Relaxed crystal structures

RbLaMo2O8 (P4/nnc), relaxed in r2SCAN:
{"group": "P4/nnc", "origin": 2, "cell": {"a": 6.376, "c": 9.696}, "sites": [["Rb", "2a", 0.25, 0.25, 0.25], ["La", "2b", 0.25, 0.25, 0.75], ["Mo", "4d", 0.25, 0.75, 0], ["O", "16k", 0.0597, 0.6347, 0.1091]]}

LaAgMo2O8 (I-4), relaxed in r2SCAN:
{"group": "I-4", "cell": {"a": 5.371, "c": 11.592}, "sites": [["Mo", "2a", 0, 0, 0], ["Mo", "2c", 0, 0.5, 0.25], ["La", "2b", 0, 0, 0.5], ["Ag", "2d", 0, 0.5, 0.75], ["O", "8g", 0.2373, 0.1482, 0.082], ["O", "8g", 0.7664, 0.3592, 0.1634]]}

TlLaMo2O8 (P4/nnc), relaxed in r2SCAN:
{"group": "P4/nnc", "origin": 2, "cell": {"a": 6.339, "c": 9.697}, "sites": [["Tl", "2a", 0.25, 0.25, 0.25], ["La", "2b", 0.25, 0.25, 0.75], ["Mo", "4d", 0.25, 0.75, 0], ["O", "16k", 0.0605, 0.6318, 0.1096]]}

LaHgMo2O8 (P-1), relaxed in r2SCAN:
{"group": "P-1", "cell": {"a": 5.247, "b": 8.419, "c": 10.428, "alpha": 105.57, "beta": 86.57, "gamma": 89.48}, "sites": [["La", "2i", 0.0039, 0.2485, -0.0107], ["Hg", "2i", 0.1473, 0.3748, 0.4559], ["Mo", "2i", 0.4939, 0.0792, 0.1975], ["Mo", "2i", 0.455, 0.5552, 0.198], ["O", "2i", 0.2495, 0.0277, 0.0784], ["O", "2i", 0.7357, 0.5274, 0.081], ["O", "2i", 0.7059, 0.2302, 0.1711], ["O", "2i", 0.6891, 0.9061, 0.1879], ["O", "2i", 0.2521, 0.382, 0.1739], ["O", "2i", 0.2583, 0.7198, 0.1839], ["O", "2i", 0.3494, 0.1491, 0.3611], ["O", "2i", 0.542, 0.5977, 0.3605]]}

LaAlMoO6 (P312), relaxed in r2SCAN:
{"group": "P312", "cell": {"a": 5.056, "c": 5.174}, "sites": [["La", "1a", 0, 0, 0], ["Al", "1d", "1/3", "2/3", 0.5], ["Mo", "1f", "2/3", "1/3", 0.5], ["O", "6l", 0.3793, -0.0021, 0.294]]}

LaInMo2O8 (P4/nnc), relaxed in r2SCAN:
{"group": "P4/nnc", "origin": 2, "cell": {"a": 6.306, "c": 9.699}, "sites": [["In", "2a", 0.25, 0.25, 0.25], ["La", "2b", 0.25, 0.25, 0.75], ["Mo", "4d", 0.25, 0.75, 0], ["O", "16k", 0.0618, 0.6285, 0.1102]]}

PbLa2Mo4O16 (C2), relaxed in r2SCAN:
{"group": "C2", "cell": {"a": 7.648, "b": 11.778, "c": 7.672, "beta": 90.2}, "sites": [["Pb", "2a", 0, 0, 0], ["La", "4c", 0.2525, 0.2505, 0.2599], ["Mo", "2a", 0, 0.4999, 0], ["Mo", "2b", 0, 0.0021, 0.5], ["Mo", "4c", 0.2457, 0.2516, 0.7562], ["O", "4c", 0.4428, 0.3303, 0.7977], ["O", "4c", 0.0559, 0.3312, 0.718], ["O", "4c", 0.2023, 0.1709, 0.949], ["O", "4c", 0.2819, 0.1736, 0.5642], ["O", "4c", 0.8097, 0.4157, 0.9482], ["O", "4c", 0.0502, 0.588, 0.8229], ["O", "4c", 0.8222, 0.9143, 0.4495], ["O", "4c", 0.0517, 0.0858, 0.311]]}

LaAgMo2O8 (I-4), relaxed in B3LYP:
{"group": "I-4", "cell": {"a": 5.451, "c": 11.856}, "sites": [["Mo", "2a", 0, 0, 0], ["Mo", "2c", 0, 0.5, 0.25], ["La", "2b", 0, 0, 0.5], ["Ag", "2d", 0, 0.5, 0.75], ["O", "8g", 0.2358, 0.145, 0.0787], ["O", "8g", 0.7659, 0.3715, 0.1645]]}

NaLaMo2O8 (I-4), relaxed in r2SCAN:
{"group": "I-4", "cell": {"a": 5.343, "c": 11.612}, "sites": [["Mo", "2a", 0, 0, 0], ["Mo", "2c", 0, 0.5, 0.25], ["La", "2b", 0, 0, 0.5], ["Na", "2d", 0, 0.5, 0.75], ["O", "8g", 0.2393, 0.1465, 0.082], ["O", "8g", 0.7648, 0.3578, 0.1642]]}
